Relaxed structures from a DFT study of Zn on B's site beside a vacancy of N in free-standing monolayer h-BN

They can include metastable forms and reference structures, such as a clean host or a free molecule. Learned potentials proposed many of the starting structures, and made any amorphous part.

A slab (B80N80Zn, charge -1, net moment 1 μB), relaxed in r2SCAN+rVV10:
161
Lattice="22.4948 0 0 -11.2474 19.4811 0 0 0 16" pbc="T T F"
N 9.891 18.767 7.702
N 6.222 16.585 7.849
B 7.476 17.314 7.825
N 7.427 18.751 7.804
B 8.685 19.461 7.778
N 17.46 1.444 7.875
N 19.945 1.442 7.875
B 1.294 2.131 7.866
B 16.228 2.166 7.948
B 18.719 2.162 7.896
N 1.254 3.58 7.937
N 2.498 10.09 7.949
N 4.998 10.097 7.946
B 3.747 10.815 7.938
N 3.744 12.257 7.927
N 6.245 12.265 7.923
B 4.994 12.982 7.913
B 7.496 12.996 7.93
N 4.987 14.422 7.897
N 7.489 14.432 7.898
B 3.74 15.144 7.924
B 6.238 15.149 7.878
B 8.742 15.171 7.908
N 3.731 16.585 7.924
N 8.727 16.599 7.853
B 4.98 17.311 7.881
B 9.983 17.372 7.852
N 4.96 18.753 7.885
B 6.207 19.478 7.852
B 14.975 -0.002 7.952
Zn 0.002 0.556 7.985
N 14.977 1.444 7.978
B 13.739 2.167 8.047
N -1.25 3.58 8.044
N 16.234 3.612 7.997
N 18.731 3.609 7.975
B 0.002 4.296 7.985
B 2.501 4.307 8.003
B 17.49 4.328 8.003
B 19.997 4.308 8.003
N -2.499 5.759 8.007
N 0.001 5.752 7.981
N 2.501 5.759 7.991
N 5.005 5.773 8.042
N 17.491 5.774 8.041
B -1.246 6.474 8
B 1.248 6.474 7.973
B 3.748 6.483 8
B 6.251 6.496 8.05
B 18.748 6.483 8.033
N -1.248 7.923 8.009
N 1.25 7.923 7.965
N 3.75 7.929 7.971
N 6.252 7.94 8.01
B -2.496 8.646 8.044
B 0.001 8.643 7.988
B 2.498 8.645 7.959
B 4.998 8.654 7.974
B 7.5 8.666 8.02
N 0 10.089 7.997
N 7.5 10.108 7.986
B -1.248 10.811 8.045
B 1.249 10.81 7.974
B 6.248 10.824 7.95
B 8.749 10.838 8.004
N 1.248 12.254 7.984
N 8.749 12.279 7.974
B 0 12.976 8.039
B 2.496 12.977 7.955
B 10 13.016 8.003
N 2.492 14.419 7.96
N 9.998 14.453 7.972
B 1.247 15.143 8.019
B 11.248 15.205 8.037
N 1.244 16.585 8.038
N 11.248 16.64 8.021
B 2.49 17.31 7.986
N 2.482 18.754 8.001
B 12.491 -0.002 8.073
N 2.551 1.442 8.143
N 12.492 1.444 8.09
B 21.206 2.132 8.122
B 11.249 2.168 8.139
N 3.765 3.609 8.074
N 11.249 3.613 8.14
N 13.741 3.613 8.072
B 5.006 4.328 8.091
B 7.504 4.334 8.143
B 10.001 4.336 8.148
B 12.496 4.336 8.112
B 14.992 4.333 8.051
N 7.504 5.779 8.097
N 10 5.781 8.127
N 12.496 5.781 8.12
N 14.993 5.778 8.083
B 8.75 6.502 8.097
B 11.248 6.504 8.12
B 13.746 6.502 8.11
B 16.246 6.496 8.075
N -3.748 7.93 8.058
N 8.751 7.946 8.064
N 11.248 7.948 8.109
N 13.746 7.946 8.122
N 16.245 7.94 8.102
B -4.996 8.655 8.094
B 9.999 8.672 8.076
B 12.497 8.672 8.117
B 14.997 8.666 8.123
N -4.997 10.098 8.123
N -2.497 10.091 8.068
N 9.999 10.115 8.052
N 12.497 10.115 8.115
N 14.996 10.108 8.141
B -6.246 10.825 8.148
B -3.745 10.815 8.113
B 11.248 10.844 8.078
B 13.747 10.839 8.136
N -3.743 12.257 8.147
N -1.247 12.254 8.071
N 11.248 12.284 8.065
N 13.747 12.279 8.147
B -2.495 12.977 8.129
B 12.496 13.016 8.111
N 0.001 14.419 8.063
N 12.497 14.454 8.117
B -1.245 15.142 8.13
B 0.001 17.31 8.108
N 0.002 18.754 8.126
B 7.521 -0.002 8.247
B 10.006 -0.001 8.181
N 5.033 1.445 8.234
N 7.519 1.444 8.229
N 10.006 1.444 8.181
B 3.776 2.163 8.162
B 6.267 2.167 8.209
B 8.758 2.168 8.197
N 6.262 3.613 8.154
N 8.756 3.613 8.17
N -6.244 12.265 8.176
B -7.495 12.996 8.177
B -4.993 12.983 8.183
N -7.489 14.433 8.203
N -4.986 14.422 8.219
N -2.491 14.419 8.164
B -6.237 15.149 8.234
B -3.739 15.144 8.213
B -8.742 15.172 8.178
N -8.727 16.6 8.214
N -3.731 16.585 8.242
N -1.242 16.585 8.158
B -2.488 17.31 8.212
B -9.983 17.373 8.181
N -2.48 18.754 8.225
N -6.222 16.586 8.269
B -7.476 17.315 8.261
B -4.98 17.31 8.267
N -9.893 18.77 8.298
N -7.428 18.752 8.272
N -4.96 18.754 8.273
B -8.685 19.463 8.25
B -6.207 19.479 8.263

A slab (B80N80Zn, charge -1, net moment 1 μB), relaxed in HSE06:
161
Lattice="22.4557 0 0 -11.2278 19.4472 0 0 0 16" pbc="T T F"
N 9.851 18.725 7.661
Zn 0.005 0.537 7.879
B 1.292 2.141 7.873
N 8.707 16.567 7.946
B 9.957 17.337 7.853
B 8.665 19.425 7.857
N 19.916 1.44 7.982
B 18.69 2.158 8.048
N 1.252 3.583 7.997
N 9.979 14.426 8.025
B 8.724 15.142 8.011
B 11.227 15.177 8.039
N 11.226 16.608 7.989
B 7.459 17.283 7.982
N 7.412 18.718 7.971
N 17.433 1.442 8.067
B 16.202 2.162 8.138
N -1.247 3.579 8.137
N 18.701 3.602 8.121
B 0.003 4.295 8.078
B 2.496 4.305 8.097
B 19.962 4.303 8.127
N 0.001 5.746 8.109
N -2.495 5.752 8.137
N 2.497 5.753 8.125
B -1.244 6.466 8.136
B 1.246 6.467 8.119
N 1.247 7.912 8.139
B 2.493 8.633 8.15
N 4.989 10.081 8.147
N 7.486 10.09 8.132
N 9.981 10.096 8.129
N 12.475 10.096 8.149
B 6.236 10.806 8.132
B 8.734 10.819 8.115
B 11.228 10.823 8.125
N 6.233 12.244 8.119
N 8.733 12.256 8.086
N 11.228 12.261 8.099
B 4.985 12.961 8.138
B 7.482 12.973 8.088
B 9.981 12.991 8.069
B 12.474 12.992 8.121
N 4.978 14.397 8.131
N 7.474 14.406 8.06
N 12.475 14.427 8.111
B 6.226 15.123 8.082
N 6.21 16.556 8.058
B -9.961 17.335 8.131
B 4.972 17.281 8.115
N 4.953 18.721 8.118
B 6.197 19.444 8.054
B 14.95 -0.002 8.177
N 2.539 1.443 8.163
N 14.953 1.441 8.183
B 21.178 2.134 8.182
B 3.764 2.16 8.221
B 13.715 2.164 8.228
N 3.757 3.605 8.162
N 13.717 3.607 8.226
N 16.207 3.606 8.163
B 4.996 4.322 8.198
B 7.49 4.327 8.249
B 12.474 4.329 8.239
B 14.966 4.326 8.197
B 17.461 4.32 8.152
N 4.996 5.765 8.174
N 7.49 5.769 8.211
N 9.983 5.771 8.224
N 12.474 5.771 8.219
N 14.967 5.768 8.198
N 17.462 5.764 8.169
B 3.742 6.474 8.15
B 6.24 6.486 8.183
B 8.735 6.491 8.202
B 11.228 6.493 8.208
B 13.722 6.491 8.201
B 16.217 6.485 8.183
B 18.716 6.473 8.158
N -3.742 7.917 8.17
N -1.246 7.912 8.156
N 3.743 7.918 8.151
N 6.24 7.927 8.162
N 8.735 7.932 8.17
N 11.228 7.934 8.178
N 13.722 7.932 8.185
N 16.217 7.926 8.182
B -4.988 8.64 8.18
B -2.492 8.632 8.172
B 0 8.63 8.156
B 4.989 8.641 8.153
B 7.486 8.651 8.155
B 9.981 8.656 8.159
B 12.475 8.656 8.17
B 14.97 8.651 8.18
N -4.988 10.081 8.19
N -2.493 10.075 8.19
N 0 10.073 8.178
N 2.494 10.075 8.162
N 14.97 10.09 8.175
B -6.236 10.806 8.189
B -3.74 10.797 8.201
B -1.246 10.793 8.196
B 1.246 10.793 8.179
B 3.74 10.797 8.157
B 13.722 10.819 8.159
N -6.233 12.244 8.203
N -3.738 12.236 8.225
N -1.246 12.234 8.222
N 1.246 12.234 8.199
N 3.738 12.237 8.162
N 13.723 12.257 8.154
B -7.482 12.972 8.188
B -4.985 12.961 8.231
B -2.492 12.956 8.241
B 0 12.955 8.225
B 2.492 12.956 8.188
N -7.475 14.406 8.208
N 2.488 14.395 8.202
B -8.725 15.141 8.17
B 1.245 15.117 8.238
B 3.734 15.118 8.168
N -8.711 16.566 8.197
N 3.726 16.557 8.172
B 2.486 17.281 8.22
N -9.868 18.728 8.215
N 2.479 18.722 8.228
B -8.671 19.428 8.233
B 5.029 -0.002 8.316
B 7.506 -0.001 8.338
B 9.987 0 8.321
B 12.47 -0.001 8.269
N 5.02 1.443 8.301
N 7.503 1.443 8.324
N 9.987 1.442 8.313
N 12.47 1.442 8.268
B 6.252 2.163 8.296
B 8.741 2.165 8.307
B 11.228 2.165 8.285
N 6.249 3.607 8.254
N 8.739 3.608 8.277
N 11.228 3.608 8.266
B 9.982 4.329 8.257
N -4.979 14.397 8.263
N -2.488 14.395 8.274
N 0 14.395 8.251
B -6.228 15.123 8.258
B -3.735 15.118 8.288
B -1.244 15.117 8.279
N -6.213 16.556 8.297
N -3.726 16.557 8.32
N -1.242 16.557 8.305
N 1.242 16.557 8.256
B -7.465 17.284 8.27
B -4.974 17.281 8.323
B -2.486 17.281 8.324
B 0.001 17.281 8.29
N -7.416 18.719 8.295
N -4.954 18.721 8.339
N -2.479 18.722 8.337
N 0.001 18.723 8.302

A slab (B80N80Zn, charge -2), relaxed in r2SCAN+rVV10:
161
Lattice="22.4948 0 0 -11.2474 19.4811 0 0 0 16" pbc="T T F"
N 9.881 18.76 7.519
B 1.298 2.118 7.692
B 8.692 19.465 7.728
Zn 0.017 0.587 7.759
B 9.981 17.385 7.761
N 19.949 1.437 7.887
N 1.258 3.584 7.904
N 8.724 16.599 7.87
B 7.475 17.317 7.897
N 7.426 18.749 7.854
N 17.46 1.44 7.988
B 18.735 2.152 7.966
B 0.008 4.284 8.029
N 7.488 14.433 8.029
N 9.997 14.453 7.999
B 8.742 15.177 7.965
B 11.248 15.215 8.025
N 6.22 16.585 8.006
N 11.248 16.641 7.951
B 6.213 19.476 7.973
B 16.236 2.16 8.098
N -1.243 3.572 8.117
N 16.236 3.608 8.137
N 18.736 3.603 8.085
B -2.48 4.294 8.099
B 2.488 4.299 8.058
B 17.503 4.319 8.131
N -2.495 5.757 8.122
N 0.003 5.754 8.081
N 2.5 5.761 8.108
B -1.24 6.469 8.129
B 1.246 6.471 8.102
N 1.25 7.927 8.147
N 7.499 10.109 8.148
B 6.246 10.826 8.145
B 8.749 10.839 8.128
N 6.244 12.266 8.122
N 8.748 12.279 8.084
N 11.248 12.284 8.117
B 4.994 12.985 8.148
B 7.496 12.999 8.078
B 10 13.02 8.065
N 4.986 14.423 8.131
N 12.497 14.456 8.138
B 6.238 15.152 8.053
B 4.982 17.311 8.084
B -9.985 17.385 8.147
N 4.961 18.751 8.076
N 2.545 1.444 8.171
N 14.978 1.441 8.17
B 21.243 2.098 8.218
B 13.742 2.164 8.242
N 3.764 3.609 8.154
N 13.742 3.611 8.237
B 4.995 4.322 8.218
B 14.999 4.328 8.194
N 5.004 5.774 8.19
N 14.995 5.776 8.208
N 17.495 5.77 8.167
B -3.737 6.476 8.161
B 3.742 6.479 8.152
B 6.246 6.493 8.213
B 8.748 6.5 8.245
B 11.249 6.502 8.248
B 13.75 6.499 8.226
B 16.253 6.491 8.196
N -3.745 7.929 8.2
N -1.246 7.925 8.178
N 3.749 7.932 8.161
N 6.251 7.941 8.185
N 8.75 7.945 8.204
N 11.249 7.947 8.214
N 13.747 7.945 8.219
N 16.248 7.938 8.215
B -2.492 8.643 8.212
B 0.002 8.643 8.184
B 2.496 8.645 8.166
B -4.992 8.651 8.225
B 4.995 8.653 8.17
B 7.498 8.665 8.179
B 9.998 8.671 8.191
B 12.499 8.671 8.207
B 15 8.664 8.222
N 0.001 10.092 8.23
N 2.498 10.094 8.194
N 4.998 10.099 8.165
N 9.999 10.114 8.153
N 12.498 10.114 8.188
N 14.998 10.108 8.233
B 1.249 10.812 8.229
B 3.746 10.816 8.183
B 11.248 10.845 8.152
B 13.748 10.84 8.21
N 3.745 12.259 8.192
N 13.747 12.28 8.212
B 2.497 12.979 8.237
B 12.496 13.021 8.155
B 3.742 15.146 8.187
B -8.743 15.178 8.228
N 3.732 16.585 8.18
N -9.904 18.77 8.24
B 3.732 19.477 8.167
N 12.493 1.442 8.313
B 3.755 2.157 8.262
N 6.259 3.612 8.32
N 11.249 3.612 8.32
B 7.497 4.331 8.315
B 9.999 4.334 8.319
B 12.498 4.333 8.271
N 7.503 5.778 8.257
N 10 5.78 8.274
N 12.497 5.779 8.251
N -4.995 10.097 8.261
N -2.496 10.092 8.259
B -6.244 10.825 8.263
B -3.744 10.815 8.285
B -1.247 10.811 8.27
N -6.244 12.265 8.296
N -3.744 12.257 8.335
N -1.247 12.256 8.32
N 1.248 12.256 8.265
B -7.495 12.999 8.268
B -4.994 12.984 8.342
B 0.001 12.977 8.314
N -7.489 14.433 8.297
N 2.493 14.421 8.252
B 1.248 15.144 8.313
N -8.729 16.6 8.256
N 1.245 16.586 8.329
B 2.492 17.31 8.257
N 2.484 18.753 8.256
B -8.703 19.474 8.287
B 1.246 19.479 8.323
B 5.027 0 8.43
B 10.004 -0.002 8.429
N 5.026 1.445 8.398
N 7.515 1.444 8.441
N 10.005 1.444 8.408
B 6.255 2.164 8.39
B 8.753 2.167 8.406
B 11.248 2.166 8.35
N 8.755 3.613 8.357
B -2.495 12.978 8.356
N -4.988 14.422 8.392
N -2.492 14.42 8.406
N 0.001 14.42 8.352
B -3.743 15.146 8.426
B -1.246 15.143 8.4
B -6.242 15.154 8.374
N -6.227 16.587 8.423
N -1.243 16.586 8.431
B -7.486 17.322 8.366
B 0.001 17.31 8.389
N -7.438 18.754 8.397
N 0.002 18.754 8.393
B 7.514 -0.001 8.472
N -3.734 16.585 8.469
B -4.987 17.313 8.466
B -2.492 17.311 8.462
N -4.966 18.754 8.481
N -2.483 18.754 8.472

A slab (B80N80Zn, charge -2), relaxed in r2SCAN+rVV10:
161
Lattice="22.4948 0 0 -11.2474 19.4811 0 0 0 16" pbc="T T F"
N -2.508 18.761 7.246
N 0 18.762 7.238
B 9.99 -0.001 7.25
B 12.506 -0.001 7.255
N 7.466 1.441 7.301
N 9.988 1.442 7.281
N 12.507 1.442 7.283
N 15.029 1.441 7.309
B 8.721 2.156 7.316
B 11.248 2.158 7.308
B 13.774 2.156 7.32
N 0 14.437 7.333
B -1.253 15.157 7.312
B 1.253 15.157 7.315
N -3.756 16.595 7.303
N -1.252 16.598 7.262
N 1.253 16.599 7.267
N 3.756 16.595 7.316
B -5.018 17.318 7.339
B -2.51 17.319 7.264
B 0 17.319 7.251
B 2.51 17.319 7.274
N -5.014 18.757 7.294
N 2.509 18.761 7.256
N 5.014 18.758 7.31
B -3.773 19.479 7.273
B 3.774 19.479 7.285
N 4.933 1.438 7.37
N 17.563 1.438 7.384
B 6.185 2.151 7.357
B 16.311 2.151 7.366
N 6.216 3.598 7.409
N 8.732 3.6 7.373
N 11.248 3.601 7.365
N 13.764 3.601 7.376
N 16.28 3.598 7.417
B 7.467 4.313 7.417
B 9.988 4.317 7.397
B 12.508 4.317 7.399
B 15.028 4.313 7.424
N -1.25 12.276 7.437
N 1.251 12.276 7.437
B -2.502 12.994 7.414
B 0 12.996 7.401
B 2.503 12.994 7.416
N -5.001 14.43 7.426
N -2.501 14.435 7.351
N 2.502 14.435 7.355
N 5.002 14.43 7.433
B -3.757 15.156 7.357
B 3.758 15.156 7.365
N -6.254 16.59 7.443
B 5.018 17.318 7.355
B -6.286 19.475 7.363
B 6.286 19.475 7.379
N 2.365 1.425 7.516
N 20.131 1.425 7.526
B 3.618 2.134 7.456
B 18.878 2.134 7.467
N 3.701 3.595 7.514
N 18.795 3.595 7.523
B 4.946 4.304 7.484
B 17.549 4.304 7.495
N 4.978 5.762 7.531
N 7.484 5.761 7.47
N 9.993 5.762 7.455
N 12.503 5.762 7.46
N 15.011 5.761 7.481
N 17.518 5.762 7.546
B 6.226 6.478 7.513
B 8.736 6.481 7.487
B 11.248 6.482 7.487
B 13.76 6.481 7.497
B 16.269 6.478 7.529
N 6.241 7.929 7.539
N 8.744 7.927 7.536
N 11.248 7.927 7.547
N 13.752 7.927 7.549
B 7.491 8.65 7.549
N -4.996 10.101 7.549
N -2.499 10.114 7.547
N 2.5 10.114 7.538
N 4.997 10.101 7.536
B -3.749 10.828 7.519
B -1.25 10.834 7.514
B 1.25 10.834 7.51
B 3.75 10.828 7.512
B 6.248 10.822 7.548
N -6.249 12.264 7.533
N -3.75 12.271 7.46
N 3.751 12.271 7.461
N 6.249 12.264 7.534
B -5.003 12.991 7.471
B 5.003 12.991 7.474
B -6.258 15.156 7.486
B 6.258 15.156 7.495
N 6.254 16.59 7.458
N -7.503 18.752 7.481
N 7.503 18.752 7.498
B -3.726 6.483 7.607
B 3.727 6.483 7.593
N -3.742 7.939 7.598
N 3.742 7.939 7.581
N 16.255 7.929 7.558
N 1.251 7.962 7.648
B -4.99 8.653 7.57
B -2.497 8.668 7.604
B 0 8.674 7.625
B 2.497 8.668 7.592
B 4.991 8.653 7.552
B 9.995 8.651 7.569
B 12.5 8.651 7.575
B 15.005 8.65 7.564
N 0 10.12 7.552
N 7.497 10.096 7.573
N 9.997 10.094 7.622
N 12.498 10.094 7.626
N 14.999 10.096 7.583
B -6.247 10.822 7.555
B 8.748 10.824 7.616
B 13.747 10.823 7.62
N 13.746 12.264 7.649
B -7.501 12.991 7.59
B 7.502 12.992 7.594
N -7.499 14.426 7.588
N 7.499 14.426 7.595
B -7.517 17.32 7.563
B 7.517 17.32 7.578
B -0.974 2.142 7.656
B 0.975 2.142 7.653
N 1.206 3.622 7.749
B -2.445 4.306 7.66
B 2.446 4.306 7.652
N -2.482 5.776 7.672
N 2.483 5.776 7.661
B -1.246 6.512 7.706
B 1.247 6.512 7.7
N -1.25 7.963 7.656
B 11.248 10.824 7.658
N 8.749 12.264 7.651
N 11.248 12.262 7.722
B 10 13 7.731
B 12.495 13 7.729
B -8.751 15.164 7.719
B 8.751 15.164 7.726
B -8.775 19.463 7.733
B 8.775 19.463 7.745
N -1.205 3.621 7.753
B 0.001 4.372 7.771
N 0.001 5.821 7.76
N 9.999 14.432 7.813
N 12.497 14.432 7.81
N -8.742 16.586 7.752
N 8.743 16.586 7.763
B 11.248 15.189 7.913
N 11.248 16.606 8.091
B -9.975 17.361 8.052
B 9.977 17.361 8.059
N -9.866 18.743 8.222
N 9.868 18.742 8.232
Zn 0.003 0.524 8.762

A slab (B80N80Zn, charge -2), relaxed in HSE06:
161
Lattice="22.4557 0 0 -11.2278 19.4472 0 0 0 16" pbc="T T F"
Zn 0 0.51 7.2
N -9.842 18.705 7.765
N 9.842 18.705 7.764
N 11.228 16.576 7.917
B -9.956 17.327 7.949
B 9.956 17.327 7.949
B 11.228 15.161 8.103
N 9.981 14.406 8.211
N 12.474 14.406 8.208
N -1.201 3.62 8.3
N 1.202 3.62 8.303
B 0.001 4.37 8.288
N 0.001 5.816 8.305
N 11.228 12.24 8.313
B 9.983 12.977 8.303
B 12.473 12.977 8.296
B -8.736 15.136 8.296
B 8.736 15.136 8.3
N -8.728 16.556 8.257
N 8.727 16.556 8.257
B -8.762 19.429 8.268
B 8.762 19.429 8.267
B -0.96 2.144 8.378
B 0.961 2.144 8.38
B -2.439 4.302 8.395
B 2.44 4.302 8.402
N -2.477 5.769 8.39
N 2.478 5.769 8.4
B -1.244 6.504 8.358
B 1.245 6.504 8.364
N -1.248 7.952 8.409
N 1.249 7.952 8.417
B 0 8.662 8.44
N 9.98 10.076 8.441
N 12.476 10.076 8.43
B 8.733 10.805 8.442
B 11.228 10.805 8.394
B 13.723 10.804 8.422
N 8.734 12.242 8.393
N 13.722 12.242 8.377
B -7.488 12.969 8.43
B 7.489 12.969 8.447
N -7.486 14.401 8.427
N 7.486 14.401 8.437
B -7.505 17.29 8.444
B 7.505 17.29 8.445
N 2.35 1.422 8.498
N 20.106 1.422 8.496
N 3.691 3.588 8.534
N 18.765 3.588 8.525
N 4.968 5.752 8.534
N 17.488 5.752 8.516
B -3.719 6.474 8.454
B 3.72 6.474 8.471
B 16.242 6.467 8.536
N -3.735 7.927 8.462
N 3.736 7.927 8.483
N 6.229 7.916 8.531
N 8.728 7.914 8.539
N 11.228 7.913 8.529
N 13.728 7.913 8.521
N 16.227 7.915 8.504
B -4.981 8.639 8.486
B 4.982 8.64 8.514
B 7.478 8.636 8.521
B 9.978 8.636 8.504
B 12.478 8.636 8.493
B 14.978 8.635 8.496
B -2.493 8.655 8.456
B 2.493 8.655 8.472
N -4.988 10.085 8.496
N -2.495 10.099 8.505
N 0 10.105 8.507
N 2.496 10.099 8.524
N 4.989 10.085 8.527
N 7.484 10.079 8.492
N 14.972 10.078 8.464
B -6.237 10.804 8.482
B -3.743 10.811 8.521
B -1.248 10.817 8.536
B 1.248 10.817 8.546
B 3.744 10.811 8.547
B 6.237 10.804 8.512
N -6.238 12.243 8.489
N 6.239 12.243 8.515
B -4.995 12.97 8.548
B -6.248 15.13 8.527
B 6.248 15.13 8.537
N -7.492 18.72 8.524
N 7.492 18.72 8.523
B 3.603 2.128 8.572
B 18.853 2.129 8.568
N 16.254 3.592 8.641
B 4.935 4.297 8.574
B 15.004 4.306 8.644
B 17.521 4.297 8.562
N 7.47 5.752 8.605
N 9.975 5.753 8.626
N 12.481 5.753 8.62
N 14.986 5.752 8.589
B 6.214 6.467 8.557
B 8.72 6.47 8.591
B 11.228 6.471 8.593
B 13.736 6.47 8.577
N -3.744 12.251 8.565
N -1.248 12.257 8.601
N 1.248 12.257 8.61
N 3.744 12.251 8.589
B -2.498 12.974 8.614
B 0 12.975 8.639
B 2.499 12.974 8.629
B 4.995 12.97 8.57
N -4.993 14.406 8.588
N 4.994 14.407 8.603
N -6.245 16.562 8.567
N 6.245 16.563 8.571
N 4.919 1.436 8.656
N 7.45 1.439 8.744
N 15.006 1.44 8.74
N 17.537 1.436 8.652
B 6.169 2.147 8.687
B 16.286 2.147 8.681
B 8.704 2.153 8.744
B 13.752 2.153 8.74
N 6.202 3.592 8.651
N 8.715 3.595 8.702
N 11.228 3.596 8.714
N 13.741 3.595 8.695
B 7.452 4.306 8.655
B 9.97 4.31 8.683
B 12.486 4.31 8.678
N -2.498 14.412 8.673
N 0 14.414 8.701
N 2.498 14.412 8.684
B -3.751 15.131 8.66
B -1.251 15.133 8.716
B 1.251 15.133 8.721
B 3.752 15.131 8.672
N -3.75 16.568 8.713
N 3.75 16.568 8.719
B -5.011 17.289 8.674
B 5.011 17.289 8.678
N -5.007 18.726 8.723
N 5.007 18.726 8.723
B -6.278 19.442 8.652
B 6.278 19.442 8.65
B 7.459 -0.002 8.756
B 9.972 0 8.79
B 12.484 0 8.79
B 14.997 -0.001 8.755
N 9.97 1.441 8.776
N 12.486 1.441 8.774
B 11.228 2.155 8.758
N -1.25 16.572 8.765
N 1.251 16.572 8.767
B -2.506 17.29 8.759
B 0 17.291 8.782
B 2.506 17.29 8.762
N -2.505 18.73 8.784
N 0 18.731 8.8
N 2.506 18.73 8.784

A slab (B80N80Zn, charge -1, net moment 1 μB), relaxed in HSE06:
161
Lattice="22.4557 0 0 -11.2278 19.4472 0 0 0 16" pbc="T T F"
N -9.851 18.717 7.595
Zn -0.007 0.534 7.793
B 21.159 2.141 7.804
B -9.957 17.333 7.822
B -8.665 19.42 7.789
N 2.541 1.438 7.9
N -1.253 3.583 7.938
N -8.707 16.565 7.936
N -7.411 18.716 7.925
N 5.024 1.441 8.015
B 3.766 2.157 7.98
B -0.004 4.294 8.017
B -8.724 15.142 8.033
N 11.229 16.606 7.98
B -7.459 17.281 7.963
B -6.196 19.443 8.016
N 19.916 1.444 8.115
B 1.277 2.132 8.097
B 6.254 2.161 8.105
N 1.247 3.578 8.061
N 3.755 3.602 8.058
N 6.249 3.605 8.132
N 18.699 3.606 8.144
B 2.494 4.303 8.066
B 4.995 4.32 8.112
B 19.96 4.305 8.063
N -0.001 5.746 8.069
N -2.496 5.753 8.105
N 2.495 5.751 8.099
B -1.246 6.467 8.099
B 1.245 6.465 8.11
B 3.74 6.473 8.145
N -1.247 7.912 8.142
B -7.481 12.973 8.143
B 12.475 12.991 8.135
N -7.474 14.406 8.096
N 12.477 14.425 8.066
B -6.226 15.123 8.108
B 11.229 15.176 8.07
N -6.21 16.556 8.062
B -4.971 17.28 8.119
B 9.961 17.335 8.114
N -4.953 18.721 8.106
N 7.503 1.441 8.169
B 8.74 2.163 8.228
B 18.693 2.16 8.202
N 8.739 3.606 8.229
B 7.49 4.325 8.19
B 17.461 4.322 8.205
N 4.995 5.763 8.152
N 7.489 5.768 8.21
N 17.461 5.765 8.19
B 6.239 6.484 8.195
B 8.734 6.49 8.24
B 16.217 6.486 8.22
B 18.715 6.474 8.155
N -3.742 7.918 8.171
N 1.247 7.911 8.16
N 3.742 7.916 8.19
N 6.239 7.926 8.225
N 8.734 7.931 8.248
N 13.721 7.932 8.24
N 16.216 7.927 8.21
B -4.988 8.641 8.192
B -2.493 8.633 8.17
B 0 8.63 8.172
B 2.493 8.632 8.199
B 4.988 8.639 8.228
B 7.486 8.65 8.247
B 9.981 8.656 8.249
B 12.475 8.657 8.238
B 14.97 8.651 8.218
N -4.988 10.082 8.196
N -2.493 10.075 8.199
N 0.001 10.073 8.219
N 2.494 10.074 8.248
N 9.981 10.096 8.242
N 12.475 10.096 8.215
N 14.97 10.091 8.201
B -6.236 10.807 8.192
B -3.739 10.798 8.203
B -1.246 10.793 8.225
B 11.228 10.824 8.215
B 13.723 10.819 8.192
N -6.233 12.244 8.175
N -3.737 12.237 8.213
N 11.229 12.261 8.182
N 13.724 12.256 8.155
B -4.984 12.961 8.186
B -2.491 12.956 8.241
B 9.983 12.992 8.202
N -4.978 14.398 8.169
N 9.982 14.427 8.169
B -3.734 15.119 8.205
B 8.726 15.142 8.227
N -3.726 16.557 8.195
N 8.712 16.567 8.221
B -2.486 17.281 8.248
N -2.479 18.722 8.243
N 9.868 18.729 8.158
B -3.722 19.445 8.173
B 8.671 19.429 8.197
B 9.986 -0.001 8.292
B 17.428 -0.001 8.339
N 9.986 1.442 8.284
N 17.438 1.444 8.311
B 11.228 2.165 8.314
B 13.716 2.165 8.35
B 16.205 2.164 8.322
N 11.228 3.607 8.298
N 13.717 3.608 8.319
N 16.208 3.607 8.278
B 9.982 4.328 8.263
B 12.474 4.329 8.301
B 14.967 4.327 8.287
N 9.982 5.77 8.259
N 12.474 5.771 8.279
N 14.966 5.769 8.257
B 11.228 6.493 8.265
B 13.722 6.491 8.26
N 11.228 7.934 8.253
N 4.989 10.08 8.267
N 7.486 10.09 8.265
B 1.247 10.793 8.256
B 3.74 10.796 8.28
B 6.236 10.806 8.281
B 8.734 10.819 8.254
N -1.245 12.234 8.257
N 1.246 12.233 8.3
N 3.739 12.236 8.323
N 6.235 12.243 8.307
N 8.734 12.257 8.251
B 0 12.955 8.295
B 2.492 12.956 8.332
B 4.986 12.96 8.334
B 7.483 12.972 8.285
N -2.488 14.396 8.251
N 0 14.395 8.323
N 7.477 14.406 8.293
B -1.244 15.117 8.294
B 6.229 15.123 8.343
N -1.242 16.558 8.302
B 0 17.281 8.344
B 7.467 17.285 8.301
N -0.001 18.723 8.344
N 7.418 18.72 8.3
B 12.469 0 8.369
B 14.951 0 8.391
N 12.47 1.442 8.354
N 14.954 1.443 8.367
N 2.489 14.395 8.368
N 4.98 14.397 8.365
B 1.245 15.117 8.359
B 3.736 15.118 8.383
N 1.242 16.558 8.378
N 3.728 16.557 8.405
N 6.215 16.558 8.363
B 2.487 17.281 8.399
B 4.976 17.282 8.392
N 2.479 18.723 8.4
N 4.956 18.722 8.392
